Relaxed structures from a DFT study of S on N's site at the threading mixed (a+c) dislocation in GaN (P63mc)

They can include metastable forms and reference structures, such as a clean host or a free molecule. Learned potentials proposed many of the starting structures, and made any amorphous part.

The defect in the dipole's cell (Ga336N335S, charge +1), relaxed in r2SCAN:
672
Lattice="19.2073 -19.3712 2.4399 18.9034 19.3712 -3.2153 0 0 10.3674" pbc="T T T"
N 21.715 9.213 -1.773
N 16.969 11.989 -1.847
N 23.346 11.993 -1.79
N 15.557 14.84 -1.773
N 20.183 11.98 -1.747
N 18.777 14.761 -1.642
N 21.947 14.76 -1.628
Ga 28.04 7.45 -1.512
Ga 13.697 10.115 -1.543
Ga 26.453 10.163 -1.374
N 20.652 17.538 -1.418
N 17.483 17.58 -1.418
Ga 16.906 10.106 -1.263
Ga 15.368 12.937 -1.286
Ga 24.912 7.426 -1.203
Ga 23.305 10.157 -1.178
Ga 24.947 12.915 -1.183
Ga 26.614 4.722 -1.131
Ga 18.551 7.344 -1.136
Ga 21.758 7.387 -1.084
Ga 20.125 10.128 -1.141
Ga 18.598 12.892 -1.11
Ga 21.79 12.905 -1.081
Ga 17.246 15.707 -0.973
Ga 20.331 4.611 -0.914
Ga 23.503 4.652 -0.941
Ga 20.402 15.675 -0.923
Ga 28.583 2.102 -0.795
Ga 25.437 1.932 -0.702
Ga 19.119 18.462 -0.695
Ga 35.35 0.989 -0.615
Ga 32.206 1.264 -0.598
Ga 19.132 1.822 -0.627
Ga 22.287 1.87 -0.638
Ga 30.291 -0.49 -0.479
Ga 27.285 -0.75 -0.355
N 32.565 4.78 -0.381
Ga 24.179 -0.878 -0.336
N 7.083 4.642 -0.278
Ga 12.849 0.536 -0.126
Ga 34.17 3.789 -0.112
N 10.356 4.574 -0.109
N 8.861 7.395 -0.062
Ga 9.886 0.84 0.033
Ga 6.74 0.913 0.043
Ga 3.58 0.922 0.058
N 10.522 10.207 0.101
S 31.331 -4.277 0.174
Ga 29.111 -3.344 0.156
N 12.119 7.319 0.225
Ga 16.78 -3.801 0.31
Ga 5.448 3.697 0.266
Ga 8.657 3.663 0.334
N 29.549 4.804 0.26
N 13.718 4.403 0.405
N 27.977 7.473 0.427
N 13.738 10.146 0.431
Ga 7.208 6.467 0.455
Ga 11.928 3.57 0.56
Ga 10.426 6.407 0.643
N 15.334 7.269 0.597
N 26.406 10.184 0.57
N 12.199 -4.774 0.72
Ga 31.184 4.092 0.707
N 24.889 7.42 0.742
N 16.925 10.113 0.703
N 15.401 12.959 0.682
Ga 15.392 -6.589 0.826
Ga 31.274 -6.509 0.799
N 26.588 4.695 0.811
N 18.567 7.326 0.827
N 20.12 10.132 0.816
N 23.281 10.167 0.772
N 18.59 12.916 0.85
N 24.9 12.947 0.765
N 10.641 -7.439 0.879
N 17.128 4.499 0.927
Ga 29.603 6.611 0.878
N 21.759 7.375 0.87
Ga 12.08 9.192 0.875
N 21.761 12.929 0.872
N 33.533 -1.599 1.04
N 20.358 4.58 1.046
N 23.515 4.626 1.01
Ga 13.674 6.278 1.022
N 17.199 15.733 0.984
N 20.358 15.708 1.032
Ga 28.018 9.276 1.056
Ga 13.753 11.984 1.109
N 7.553 -7.388 1.233
Ga 13.84 -4.065 1.18
N 28.641 2.019 1.154
Ga 15.294 9.146 1.203
Ga 12.274 -6.585 1.329
N 9.229 -4.667 1.264
N 35.38 1.055 1.343
N 32.247 1.339 1.338
N 16.007 1.634 1.35
N 19.161 1.778 1.332
N 22.32 1.836 1.319
N 25.476 1.889 1.256
Ga 26.5 6.538 1.31
Ga 24.882 9.25 1.34
N 19.071 18.5 1.258
Ga 33.403 -3.432 1.421
N 30.284 -0.51 1.439
Ga 28.187 3.847 1.402
Ga 16.958 6.388 1.409
Ga 18.523 9.189 1.413
Ga 16.967 11.961 1.372
Ga 23.351 11.99 1.444
Ga 10.691 -9.24 1.494
N 6.171 -4.608 1.497
Ga 23.37 6.482 1.518
Ga 21.724 9.222 1.458
Ga 20.178 11.97 1.48
Ga 15.58 14.771 1.464
N 11.204 -1.986 1.561
N 24.212 -0.916 1.617
N 27.322 -0.805 1.59
Ga 15.604 3.505 1.587
Ga 20.192 6.446 1.55
Ga 18.76 14.74 1.588
Ga 21.932 14.745 1.604
N 8.066 -1.849 1.684
N 14.759 -1.366 1.7
N 17.892 -1.059 1.717
N 21.062 -0.964 1.652
Ga 18.808 3.648 1.743
Ga 25.127 3.745 1.678
Ga 9.166 -6.505 1.777
Ga 10.832 -3.824 1.846
N 4.91 -1.831 1.765
Ga 35.197 -0.809 1.772
N 12.831 0.568 1.802
Ga 21.991 3.699 1.766
N 34.143 3.871 1.821
Ga 17.471 17.546 1.811
Ga 20.631 17.517 1.811
N 22.989 -3.709 1.926
N 26.149 -3.664 1.947
Ga 32.101 -0.567 1.903
N 19.851 -3.751 2.009
N 29.239 -3.44 2.033
N 3.606 0.946 2.013
N 6.765 0.941 1.997
N 9.901 0.883 1.984
Ga 23.954 0.958 2.036
Ga 27.133 1.069 1.983
Ga 30.364 1.512 2.032
N 23.075 -14.723 2.126
Ga 7.776 -3.708 2.135
Ga 17.663 0.827 2.1
Ga 20.795 0.911 2.072
Ga 33.859 2.021 2.138
N 19.905 -14.719 2.195
N 21.611 -6.49 2.178
N 24.8 -6.46 2.156
N 16.758 -3.885 2.246
Ga 14.652 0.574 2.247
N 5.474 3.722 2.224
N 21.63 -11.981 2.268
N 24.829 -11.968 2.251
N 23.264 -9.228 2.254
N 26.484 -9.196 2.314
N 28.047 -6.386 2.31
Ga 4.651 -3.69 2.26
Ga 28.988 -1.601 2.349
N 8.689 3.7 2.296
N 16.784 -14.657 2.388
N 18.473 -11.97 2.431
N 20.088 -9.25 2.353
N 18.464 -6.542 2.364
Ga 19.539 -1.885 2.431
Ga 22.691 -1.837 2.37
Ga 25.846 -1.777 2.352
Ga 12.88 -1.406 2.404
Ga 9.713 -1.003 2.385
N 7.231 6.488 2.414
Ga 19.623 -18.444 2.537
Ga 16.383 -2.039 2.528
Ga 3.369 -0.919 2.498
Ga 6.534 -0.929 2.455
N 11.964 3.598 2.519
N 31.059 3.75 2.52
N 16.932 -9.259 2.613
Ga 24.611 -4.584 2.647
N 10.463 6.43 2.61
Ga 21.482 -15.68 2.729
N 15.332 -11.939 2.749
Ga 21.461 -4.625 2.677
Ga 11.567 1.698 2.716
Ga 8.392 1.818 2.728
Ga 2.062 1.854 2.742
Ga 5.224 1.853 2.716
Ga 18.343 -15.668 2.844
Ga 23.222 -7.375 2.832
N 15.333 -6.562 2.764
N 31.382 -6.355 2.755
Ga 18.372 -4.688 2.849
Ga 27.843 -4.469 2.752
N 29.543 6.539 2.816
N 12.116 9.195 2.847
Ga 20.063 -12.916 2.942
Ga 23.223 -12.906 2.853
Ga 21.691 -10.155 2.934
Ga 24.868 -10.126 2.907
Ga 20.078 -7.413 2.942
Ga 26.426 -7.324 2.884
Ga 7.103 4.613 2.944
Ga 32.668 4.682 2.868
Ga 28.075 -10.119 3.036
N 13.783 -9.242 3.006
N 13.721 -3.778 2.997
N 13.734 6.295 3
N 27.969 9.243 2.997
Ga 18.547 -10.163 3.114
Ga 10.361 4.528 3.104
N 13.738 12.047 3.07
Ga 16.938 -12.883 3.178
N 12.201 -11.895 3.195
Ga 16.96 -7.443 3.228
Ga 29.647 -7.282 3.157
Ga 8.846 7.372 3.154
N 15.314 9.163 3.174
N 12.211 -6.528 3.268
Ga 15.309 -4.724 3.322
N 33.241 -3.532 3.315
N 28.093 3.743 3.342
N 26.446 6.488 3.254
N 24.853 9.232 3.286
Ga 10.477 10.172 3.315
N 16.97 11.987 3.338
Ga 15.409 -10.144 3.443
N 10.635 -9.207 3.435
N 16.981 6.375 3.374
Ga 12.079 7.289 3.434
N 18.531 9.19 3.373
N 21.715 9.213 3.411
N 20.183 11.98 3.437
N 23.345 11.993 3.394
N 15.562 14.824 3.413
Ga 31.645 -4.59 3.523
N 15.537 3.519 3.523
Ga 29.693 4.748 3.505
N 20.181 6.424 3.507
N 23.337 6.448 3.468
N 18.769 14.763 3.548
Ga 13.828 -12.8 3.591
N 25.066 3.684 3.625
Ga 13.754 4.41 3.641
N 21.945 14.76 3.558
Ga 13.836 -7.447 3.664
N 9.105 -6.463 3.72
N 35.149 -0.8 3.72
N 18.766 3.619 3.701
N 21.944 3.656 3.719
Ga 28.04 7.45 3.671
Ga 13.684 10.139 3.652
N 10.735 -3.738 3.781
N 32.095 -0.574 3.835
Ga 15.298 7.276 3.809
Ga 26.452 10.163 3.81
N 20.651 17.537 3.767
N 17.481 17.574 3.769
Ga 12.263 -10.106 3.864
N 27.087 0.985 3.945
Ga 16.905 10.106 3.923
Ga 15.363 12.929 3.904
Ga 12.348 -4.729 3.966
N 17.617 0.787 4.049
N 20.747 0.861 4.025
N 23.902 0.901 3.992
N 30.3 1.361 3.972
Ga 18.551 7.344 4.048
Ga 24.912 7.425 3.981
Ga 20.124 10.128 4.043
Ga 23.305 10.157 4.007
Ga 24.947 12.915 4.001
Ga 10.708 -7.417 4.123
N 7.708 -3.657 4.08
N 33.852 2.091 4.088
Ga 17.082 4.549 4.141
Ga 26.616 4.72 4.054
Ga 21.759 7.386 4.1
Ga 18.596 12.892 4.075
Ga 21.79 12.905 4.103
N 4.596 -3.649 4.21
N 14.615 0.547 4.18
Ga 23.506 4.649 4.243
Ga 17.225 15.703 4.225
N 22.653 -1.889 4.324
N 25.823 -1.839 4.31
N 28.979 -1.743 4.312
Ga 33.51 -1.674 4.27
N 12.825 -1.327 4.339
N 9.652 -0.949 4.344
Ga 20.333 4.611 4.271
Ga 20.397 15.674 4.263
N 19.495 -1.94 4.385
N 6.474 -0.881 4.41
Ga 28.593 2.094 4.391
N 19.646 -18.414 4.493
Ga 7.581 -7.387 4.475
Ga 9.259 -4.692 4.509
N 16.384 -2.116 4.477
N 3.316 -0.878 4.451
Ga 22.294 1.867 4.546
Ga 25.451 1.919 4.484
Ga 19.115 18.46 4.49
N 21.425 -4.665 4.629
N 24.618 -4.619 4.607
Ga 35.361 0.995 4.573
Ga 32.212 1.269 4.581
Ga 15.984 1.709 4.573
Ga 19.136 1.821 4.557
N 21.5 -15.656 4.682
Ga 6.167 -4.623 4.734
N 27.896 -4.544 4.735
Ga 30.32 -0.501 4.704
N 11.504 1.785 4.674
N 2.012 1.893 4.694
N 5.179 1.894 4.67
N 8.352 1.868 4.684
N 18.349 -15.632 4.793
N 23.233 -12.889 4.807
N 23.208 -7.388 4.787
N 26.437 -7.343 4.848
N 18.301 -4.744 4.793
Ga 11.152 -2.074 4.795
Ga 24.203 -0.883 4.846
Ga 27.343 -0.799 4.832
N 32.568 4.782 4.803
N 20.056 -12.898 4.891
N 21.678 -10.151 4.884
N 24.876 -10.122 4.864
N 20.036 -7.432 4.889
Ga 8.036 -1.883 4.911
Ga 14.732 -1.286 4.939
Ga 17.875 -0.998 4.939
Ga 21.045 -0.925 4.88
N 7.084 4.641 4.905
N 28.101 -10.118 5.001
Ga 4.885 -1.852 4.994
N 16.908 -12.86 5.119
N 18.513 -10.163 5.058
N 29.696 -7.308 5.114
Ga 12.85 0.536 5.057
Ga 34.172 3.792 5.071
N 10.357 4.575 5.074
N 8.86 7.393 5.121
N 16.893 -7.474 5.17
Ga 19.846 -3.711 5.243
Ga 22.986 -3.674 5.155
Ga 26.182 -3.623 5.173
Ga 9.887 0.841 5.216
Ga 3.583 0.923 5.242
Ga 6.742 0.913 5.227
Ga 18.118 -17.489 5.255
N 15.194 -4.815 5.258
Ga 29.466 -3.538 5.339
N 10.517 10.201 5.287
Ga 19.961 -14.749 5.43
Ga 23.111 -14.749 5.355
N 15.353 -10.163 5.384
Ga 21.611 -6.462 5.41
Ga 24.785 -6.431 5.38
N 31.303 -4.436 5.364
Ga 5.449 3.697 5.45
N 29.548 4.803 5.444
N 12.119 7.323 5.408
N 13.758 -12.848 5.531
Ga 21.66 -11.989 5.502
Ga 24.837 -11.977 5.477
Ga 23.268 -9.215 5.484
Ga 26.465 -9.193 5.536
Ga 28.003 -6.379 5.521
Ga 16.783 -3.801 5.493
Ga 8.657 3.663 5.517
Ga 16.86 -14.702 5.629
Ga 20.114 -9.239 5.59
N 13.761 -7.482 5.604
Ga 18.487 -6.512 5.604
N 13.719 4.406 5.589
Ga 7.207 6.466 5.638
N 27.977 7.472 5.611
N 13.719 10.182 5.621
Ga 18.525 -11.985 5.67
Ga 11.929 3.571 5.743
N 12.2 -10.138 5.803
Ga 10.427 6.408 5.826
N 15.329 7.28 5.78
N 26.405 10.185 5.754
Ga 16.979 -9.269 5.855
Ga 31.263 -6.366 5.91
N 12.2 -4.774 5.903
Ga 31.185 4.096 5.888
N 24.889 7.419 5.926
N 16.919 10.122 5.887
N 24.898 12.947 5.949
N 15.374 12.968 5.869
Ga 15.397 -11.974 5.99
Ga 15.393 -6.589 6.01
N 26.59 4.692 5.995
N 18.566 7.33 6.01
N 20.118 10.134 6
N 23.279 10.168 5.956
N 18.579 12.916 6.033
N 10.641 -7.439 6.062
N 17.127 4.503 6.111
Ga 29.603 6.611 6.062
N 21.759 7.375 6.053
Ga 12.078 9.197 6.057
N 21.756 12.929 6.056
Ga 13.841 -9.271 6.25
N 33.523 -1.616 6.213
N 20.359 4.581 6.23
N 23.518 4.624 6.194
Ga 13.674 6.282 6.206
Ga 28.018 9.276 6.24
N 17.146 15.727 6.178
N 20.34 15.707 6.217
N 28.65 2.013 6.341
Ga 13.69 12.059 6.265
Ga 12.269 -11.932 6.439
N 7.553 -7.388 6.417
N 9.229 -4.667 6.448
Ga 13.841 -4.065 6.362
N 25.488 1.879 6.441
Ga 15.283 9.166 6.38
N 19.058 18.497 6.442
Ga 12.274 -6.585 6.512
Ga 33.303 -3.486 6.485
N 35.378 1.042 6.53
N 32.251 1.333 6.522
N 16.008 1.635 6.533
N 19.163 1.779 6.515
N 22.325 1.835 6.503
Ga 26.5 6.537 6.494
Ga 24.881 9.25 6.524
N 30.305 -0.524 6.626
Ga 28.189 3.843 6.585
Ga 16.955 6.394 6.591
Ga 18.517 9.194 6.596
Ga 21.722 9.223 6.642
Ga 16.946 11.974 6.554
Ga 23.348 11.991 6.628
Ga 15.454 14.801 6.611
Ga 10.691 -9.24 6.678
N 6.171 -4.609 6.681
N 11.204 -1.987 6.745
Ga 20.191 6.448 6.734
Ga 23.37 6.481 6.701
Ga 20.17 11.973 6.663
N 21.069 -0.964 6.835
N 24.228 -0.921 6.8
N 27.356 -0.843 6.779
Ga 15.604 3.506 6.77
Ga 18.728 14.742 6.766
Ga 21.921 14.746 6.787
N 4.91 -1.831 6.949
N 8.066 -1.849 6.868
N 14.761 -1.365 6.884
N 17.896 -1.058 6.9
Ga 18.808 3.65 6.926
Ga 21.993 3.699 6.949
Ga 25.13 3.739 6.86
Ga 9.166 -6.505 6.961
Ga 10.832 -3.824 7.03
Ga 35.185 -0.83 6.957
N 12.832 0.568 6.986
N 34.144 3.867 7.004
Ga 17.451 17.542 6.989
Ga 20.621 17.516 6.993
N 23.013 -3.709 7.11
N 26.215 -3.665 7.133
Ga 32.117 -0.569 7.094
N 18.065 -17.449 7.208
N 19.86 -3.75 7.193
N 3.606 0.945 7.197
N 6.765 0.941 7.181
N 9.902 0.883 7.168
Ga 23.959 0.956 7.219
Ga 27.146 1.051 7.158
Ga 30.373 1.517 7.22
N 23.076 -14.722 7.31
N 24.808 -6.46 7.338
Ga 7.776 -3.708 7.319
N 29.493 -3.554 7.326
Ga 17.665 0.828 7.284
Ga 20.798 0.911 7.255
Ga 33.862 2.018 7.321
N 19.908 -14.717 7.379
N 24.828 -11.968 7.434
N 23.265 -9.225 7.437
N 21.615 -6.488 7.361
N 16.762 -3.884 7.429
Ga 4.65 -3.69 7.444
Ga 14.652 0.575 7.431
N 5.473 3.721 7.407
N 21.631 -11.979 7.452
N 20.089 -9.248 7.537
N 26.483 -9.198 7.498
N 18.467 -6.541 7.547
N 28.047 -6.405 7.487
Ga 25.856 -1.781 7.539
Ga 29.024 -1.63 7.497
N 8.689 3.699 7.48
N 16.787 -14.655 7.572
N 18.474 -11.968 7.614
Ga 19.543 -1.885 7.614
Ga 22.698 -1.837 7.552
Ga 12.881 -1.406 7.588
Ga 9.713 -1.003 7.569
Ga 6.534 -0.929 7.639
N 7.229 6.486 7.598
Ga 19.629 -18.442 7.722
Ga 16.385 -2.038 7.711
Ga 3.368 -0.92 7.682
N 11.965 3.597 7.703
N 31.059 3.746 7.7
N 16.933 -9.258 7.797
Ga 24.637 -4.584 7.822
N 10.462 6.428 7.793
Ga 21.484 -15.679 7.913
N 15.333 -11.937 7.932
N 15.334 -6.561 7.948
N 31.315 -6.301 7.873
Ga 21.473 -4.624 7.859
Ga 27.866 -4.505 7.915
Ga 11.567 1.698 7.899
Ga 8.392 1.817 7.911
Ga 2.061 1.852 7.926
Ga 5.223 1.852 7.9
Ga 18.346 -15.666 8.029
Ga 23.223 -12.906 8.037
Ga 23.226 -7.372 8.016
Ga 18.377 -4.686 8.032
N 29.543 6.538 7.999
N 12.115 9.188 8.031
Ga 20.064 -12.915 8.126
Ga 21.692 -10.153 8.117
Ga 24.867 -10.127 8.09
Ga 20.08 -7.411 8.126
Ga 26.426 -7.33 8.072
Ga 7.102 4.611 8.128
Ga 32.668 4.679 8.052
Ga 28.073 -10.121 8.218
N 13.784 -9.241 8.189
Ga 31.225 -4.357 8.194
N 13.722 -3.777 8.18
N 13.735 6.293 8.184
N 27.969 9.243 8.18
N 13.745 12.024 8.248
Ga 18.548 -10.162 8.298
Ga 29.658 -7.285 8.317
Ga 10.361 4.526 8.287
Ga 8.843 7.368 8.338
Ga 16.939 -12.881 8.361
N 12.201 -11.895 8.379
Ga 16.961 -7.441 8.412
N 33.117 -3.532 8.381
N 26.445 6.49 8.437
N 15.323 9.154 8.352
N 12.212 -6.528 8.451
Ga 15.311 -4.723 8.505
N 28.092 3.747 8.524
N 24.853 9.232 8.47
Ga 10.467 10.155 8.498
Ga 15.41 -10.143 8.626
N 10.634 -9.207 8.619
N 16.983 6.373 8.556
Ga 12.078 7.283 8.618
N 18.532 9.191 8.557
N 15.536 3.518 8.707
Ga 29.694 4.748 8.689
N 20.181 6.425 8.69
N 23.336 6.45 8.651
Ga 13.829 -12.799 8.775
Ga 13.836 -7.446 8.848
N 25.062 3.689 8.806
Ga 13.753 4.408 8.824
N 9.105 -6.463 8.903
N 35.12 -0.812 8.906
N 18.765 3.619 8.884
N 21.942 3.657 8.902
Ga 12.263 -10.106 9.048
N 10.735 -3.738 8.965
N 32.073 -0.579 9.033
Ga 15.301 7.271 8.991
Ga 12.349 -4.728 9.15
N 27.067 1.004 9.116
N 17.614 0.787 9.233
N 20.742 0.861 9.208
N 23.892 0.904 9.174
N 30.29 1.365 9.156
Ga 10.708 -7.417 9.307
N 7.705 -3.658 9.264
N 33.845 2.089 9.27
Ga 17.082 4.548 9.325
N 4.59 -3.65 9.395
N 28.903 -1.683 9.444
Ga 33.473 -1.716 9.43
N 14.613 0.548 9.364
N 22.638 -1.89 9.505
N 25.792 -1.835 9.493
N 12.823 -1.327 9.523
N 9.651 -0.95 9.528
N 19.488 -1.941 9.568
N 3.31 -0.879 9.635
N 6.472 -0.882 9.594
N 19.646 -18.416 9.677
Ga 7.579 -7.386 9.659
Ga 9.258 -4.692 9.692
N 16.38 -2.117 9.661
N 21.41 -4.669 9.809
N 24.575 -4.629 9.777
Ga 15.982 1.71 9.757
N 21.499 -15.657 9.866
Ga 6.163 -4.623 9.917
N 27.788 -4.556 9.864
N 11.502 1.785 9.857
N 2.008 1.891 9.878
N 5.177 1.893 9.854
N 8.351 1.868 9.867
N 18.348 -15.636 9.977
N 23.232 -12.89 9.991
N 24.875 -10.123 10.048
N 23.204 -7.392 9.97
N 26.437 -7.343 10.037
N 18.295 -4.746 9.976
Ga 11.151 -2.074 9.979
N 20.055 -12.9 10.075
N 21.677 -10.153 10.067
N 20.033 -7.434 10.073
Ga 8.034 -1.883 10.095
Ga 14.73 -1.286 10.122
Ga 17.87 -0.997 10.123
Ga 21.035 -0.924 10.063
N 18.512 -10.164 10.242
N 28.096 -10.124 10.183
Ga 4.881 -1.853 10.178
N 16.907 -12.862 10.302
N 29.697 -7.318 10.302
Ga 22.962 -3.675 10.339
Ga 18.115 -17.494 10.439
N 16.892 -7.475 10.354
N 15.191 -4.816 10.441
Ga 19.837 -3.712 10.426
Ga 26.104 -3.624 10.36
Ga 23.111 -14.749 10.539
Ga 19.96 -14.751 10.614
N 15.352 -10.165 10.567
Ga 21.608 -6.464 10.594
Ga 24.778 -6.434 10.566
N 13.758 -12.851 10.715
Ga 21.659 -11.99 10.686
Ga 24.836 -11.978 10.661
Ga 23.266 -9.218 10.668
Ga 26.462 -9.194 10.721
Ga 27.999 -6.368 10.714
Ga 16.86 -14.704 10.813
Ga 20.113 -9.24 10.774
N 13.76 -7.483 10.788
Ga 18.485 -6.513 10.788
Ga 18.524 -11.986 10.854
N 12.2 -10.139 10.987
Ga 16.978 -9.27 11.039
Ga 15.396 -11.975 11.174
Ga 13.84 -9.271 11.433
Ga 12.27 -11.933 11.622
N 18.058 -17.453 12.391
